Relaxed structures from a DFT study of Hf(NEtMe)4 adsorbed on 4H-SiC(0001), with one OH on each top Si atom

They can include metastable forms and reference structures, such as a clean host or a free molecule. Learned potentials proposed many of the starting structures, and made any amorphous part.

A slab (C100H76HfN4O22Si88), relaxed in r2SCAN+rVV10 with the first 66 atoms held:
291
Lattice="14.0911 0 0 -4.026 12.7843 0 0 0 35" pbc="T T F"
H 0 0 5
H 3.02 0.581 5
H 6.039 1.162 5
H 9.059 1.743 5
H 12.078 2.324 5
H 1.007 2.905 5
H 4.026 3.486 5
H 7.046 4.067 5
H 10.065 4.649 5
H -1.006 5.23 5
H 2.013 5.811 5
H 5.033 6.392 5
H 8.052 6.973 5
H 11.072 7.554 5
H 0 8.135 5
H 3.02 8.716 5
H 6.039 9.297 5
H 9.059 9.879 5
H -2.013 10.46 5
H 1.007 11.041 5
H 4.026 11.622 5
H 7.046 12.203 5
C 0 0 6.098
C 3.019 0.581 6.098
C 6.039 1.162 6.098
C 9.059 1.743 6.098
C 12.078 2.324 6.098
C 1.006 2.906 6.098
C 4.026 3.487 6.098
C 7.045 4.068 6.098
C 10.065 4.649 6.098
C -1.006 5.23 6.098
C 2.013 5.811 6.098
C 5.032 6.392 6.098
C 8.052 6.973 6.098
C 11.072 7.554 6.098
C 0 8.136 6.098
C 3.019 8.717 6.098
C 6.039 9.298 6.098
C 9.059 9.879 6.098
C -2.013 10.46 6.098
C 1.006 11.041 6.098
C 4.026 11.622 6.098
C 7.045 12.203 6.098
Si 9.394 0 6.729
Si 12.414 0.581 6.729
Si 1.342 1.162 6.729
Si 4.362 1.743 6.729
Si 7.381 2.324 6.729
Si 10.4 2.906 6.729
Si -0.671 3.487 6.729
Si 2.349 4.068 6.729
Si 5.368 4.649 6.729
Si 8.387 5.23 6.729
Si 11.407 5.811 6.729
Si 0.336 6.392 6.729
Si 3.355 6.973 6.729
Si 6.375 7.554 6.729
Si 9.394 8.136 6.729
Si -1.677 8.717 6.729
Si 1.342 9.298 6.729
Si 4.362 9.879 6.729
Si 7.381 10.46 6.729
Si 10.4 11.041 6.729
Si -0.671 11.622 6.729
Si 2.349 12.203 6.729
C 9.395 -0.001 8.617
C 12.413 0.582 8.617
C 1.343 1.162 8.617
C 4.361 1.744 8.617
C 7.382 2.323 8.616
C 10.4 2.906 8.617
C -0.67 3.486 8.617
C 2.348 4.069 8.617
C 5.369 4.648 8.617
C 8.387 5.231 8.616
C 11.408 5.81 8.617
C 0.335 6.393 8.617
C 3.356 6.972 8.617
C 6.374 7.555 8.617
C 9.395 8.135 8.616
C -1.678 8.717 8.617
C 1.343 9.297 8.617
C 4.361 9.879 8.617
C 7.382 10.459 8.617
C 10.4 11.042 8.617
C -0.67 11.621 8.617
C 2.348 12.204 8.617
Si -0.001 0.001 9.246
Si 3.02 0.58 9.245
Si 6.038 1.163 9.245
Si 9.06 1.742 9.245
Si 12.077 2.325 9.245
Si 1.007 2.904 9.246
Si 4.025 3.487 9.246
Si 7.047 4.066 9.244
Si 10.064 4.649 9.245
Si -1.005 5.228 9.246
Si 2.012 5.812 9.246
Si 5.033 6.391 9.245
Si 8.051 6.974 9.244
Si 11.072 7.553 9.245
Si -0.001 8.136 9.246
Si 3.02 8.715 9.246
Si 6.038 9.298 9.245
Si 9.059 9.877 9.245
Si -2.014 10.461 9.246
Si 1.007 11.039 9.246
Si 4.025 11.623 9.245
Si 7.047 12.202 9.245
C -0.002 0.003 11.129
C 3.023 0.578 11.128
C 6.037 1.165 11.127
C 9.062 1.739 11.128
C 12.076 2.326 11.129
C 1.01 2.902 11.129
C 4.024 3.489 11.129
C 7.049 4.063 11.127
C 10.063 4.651 11.127
C -1.003 5.226 11.129
C 2.011 5.814 11.13
C 5.036 6.388 11.128
C 8.05 6.976 11.127
C 11.075 7.551 11.127
C -0.002 8.137 11.13
C 3.023 8.712 11.129
C 6.037 9.3 11.129
C 9.062 9.875 11.128
C -2.014 10.462 11.13
C 1.01 11.037 11.13
C 4.024 11.624 11.128
C 7.049 12.199 11.129
Si 7.713 0.585 11.763
Si 10.741 1.156 11.764
Si -0.339 1.747 11.765
Si 2.688 2.319 11.764
Si 5.7 2.909 11.763
Si 8.728 3.481 11.763
Si 11.739 4.071 11.763
Si 0.676 4.644 11.766
Si 3.686 5.233 11.764
Si 6.715 5.805 11.76
Si 9.726 6.395 11.761
Si -1.339 6.967 11.763
Si 1.674 7.558 11.767
Si 4.701 8.13 11.764
Si 7.713 8.72 11.763
Si 10.74 9.292 11.763
Si -0.339 9.881 11.767
Si 2.689 10.454 11.764
Si 5.7 11.044 11.764
Si 8.728 11.617 11.764
Si -2.352 12.207 11.764
Si 0.675 12.78 11.763
C 6.72 5.793 13.649
C 7.703 0.589 13.654
C 10.743 1.145 13.656
C -0.349 1.751 13.657
C 2.69 2.307 13.656
C 5.69 2.912 13.655
C 8.731 3.469 13.654
C 11.728 4.074 13.654
C 0.68 4.635 13.658
C 3.676 5.236 13.656
C 9.715 6.398 13.652
C -1.337 6.956 13.652
C 1.664 7.563 13.661
C 4.705 8.118 13.655
C 7.703 8.723 13.655
C 10.743 9.28 13.654
C -0.348 9.884 13.661
C 2.692 10.444 13.655
C 5.69 11.048 13.655
C 8.73 11.605 13.656
C -2.362 12.211 13.655
C 0.678 12.769 13.653
Si 14.071 0.005 14.266
Si 3.023 0.557 14.265
Si 6.019 1.167 14.263
Si 9.063 1.72 14.263
Si 12.057 2.33 14.265
Si 1.011 2.884 14.267
Si 4.006 3.49 14.264
Si 7.05 4.044 14.262
Si 10.044 4.654 14.263
Si -1.003 5.207 14.262
Si 1.995 5.819 14.274
Si 5.04 6.366 14.255
Si 8.031 6.977 14.261
Si 11.074 7.53 14.26
Si -0.022 8.137 14.269
Si 3.025 8.695 14.267
Si 6.019 9.302 14.265
Si 9.063 9.855 14.265
Si -2.034 10.465 14.262
Si 1.011 11.02 14.262
Si 4.006 11.628 14.263
Si 7.05 12.18 14.265
O 2.994 0.432 15.914
O 5.895 1.153 15.913
O 9.034 1.597 15.913
O 11.928 2.32 15.914
O 0.981 2.76 15.917
O 3.881 3.467 15.913
O 7.022 3.923 15.912
O 9.917 4.645 15.912
O -1.033 5.075 15.911
O 1.869 5.789 15.921
O 5.029 6.232 15.902
O 7.901 6.962 15.91
O 11.039 7.402 15.909
O -0.182 8.068 15.91
O 3.002 8.574 15.916
O 5.892 9.292 15.914
O 9.034 9.73 15.914
O -2.171 10.454 15.908
O 0.992 10.915 15.909
O 3.884 11.627 15.913
O 7.021 12.056 15.914
O 9.917 12.781 15.915
H 3.834 0.684 16.328
H 0.22 0.795 16.325
H 9.879 1.843 16.322
H 6.261 1.952 16.324
H 1.819 3.019 16.331
H 12.296 3.119 16.323
H 7.868 4.166 16.321
H 4.263 4.255 16.331
H -0.192 5.338 16.319
H 10.278 5.448 16.321
H 5.889 6.442 16.3
H -2.205 7.643 16.319
H 8.261 7.761 16.326
H 3.857 8.782 16.326
H 9.878 9.976 16.324
H 6.252 10.094 16.326
H -1.781 11.234 16.334
H 1.822 11.215 16.312
H 7.866 12.302 16.324
H 4.25 12.43 16.316
H 2.255 6.551 16.386
H 0.246 8.761 16.432
H 3.818 5.373 18.041
H -1.211 6.692 18.025
H 4.857 7.532 17.978
H -1.85 9.068 17.988
H 2.564 10.065 17.982
H -0.126 10.859 18.134
H 1.385 4.961 18.336
H 2.17 11.679 18.593
C 2.727 10.756 18.822
H 3.799 11.003 18.806
H -1.674 11.374 18.817
C -1.331 9.255 18.941
C -0.834 10.688 18.947
C 3.338 5.603 19.005
C -0.861 6.93 19.039
C 4.415 7.704 18.968
H 2.34 3.703 19.118
C 2.085 4.764 19.15
N 3.124 7.035 19.108
N -0.29 8.262 19.134
H 4.33 8.783 19.11
H -0.129 6.164 19.313
H -1.716 6.812 19.723
H 5.139 7.336 19.714
H -2.099 9.129 19.725
H 4.067 5.292 19.776
Hf 1.623 8.253 19.871
H -0.335 10.933 19.887
H 1.589 4.958 20.105
N 2.287 10.156 20.064
H 4.369 11.864 20.863
H 1.86 11.981 21
C 2.383 11.034 21.214
C 3.816 11.34 21.644
N 1.332 7.611 21.769
H -0.526 5.571 21.89
H -0.685 8.077 21.894
H 4.347 10.415 21.876
H 3.397 7.301 21.993
H 1.852 10.56 22.045
C 2.467 7.148 22.549
C 0.073 7.563 22.493
H 3.822 11.974 22.533
H 2.412 6.079 22.794
C -0.416 6.151 22.809
H -1.386 6.186 23.309
H 0.167 8.128 23.435
H 0.274 5.619 23.465
H 2.551 7.702 23.495

The free adsorbate (C12H32HfN4), relaxed in r2SCAN+rVV10:
49
C12H32HfN4
Hf -0.093 -0.241 -0.098
C 2.918 1.868 1.631
C 1.68 2.103 0.768
N 1.45 1.086 -0.242
C 2.403 1.131 -1.33
H 2.852 0.895 2.123
H 3.831 1.887 1.034
H 3.008 2.64 2.398
H 1.753 3.095 0.289
H 0.801 2.151 1.424
H 2.156 0.374 -2.08
H 2.393 2.11 -1.833
H 3.436 0.942 -1.006
C -0.175 0.63 3.914
C -1.027 0.187 2.727
N -0.392 -0.783 1.849
C -0.175 -2.068 2.477
H 0.779 1.038 3.573
H 0.037 -0.204 4.584
H -0.692 1.397 4.494
H -1.982 -0.218 3.104
H -1.295 1.072 2.132
H 0.573 -2.034 3.279
H 0.171 -2.795 1.739
H -1.105 -2.462 2.916
C -0.862 2.229 -2.397
C -2.106 1.645 -1.755
N -1.819 0.605 -0.789
C -3.051 0.052 -0.251
H -0.278 1.451 -2.898
H -0.217 2.698 -1.653
H -1.135 2.976 -3.144
H -2.687 2.453 -1.279
H -2.762 1.235 -2.542
H -2.841 -0.745 0.47
H -3.683 -0.373 -1.044
H -3.649 0.816 0.269
C -1.444 -2.136 -2.809
C -0.089 -2.621 -2.331
N 0.409 -1.867 -1.203
C 1.684 -2.379 -0.728
H -1.781 -2.727 -3.661
H -1.402 -1.087 -3.11
H -2.189 -2.223 -2.016
H 0.635 -2.573 -3.161
H -0.159 -3.688 -2.059
H 2.458 -2.345 -1.509
H 1.608 -3.418 -0.377
H 2.06 -1.78 0.114
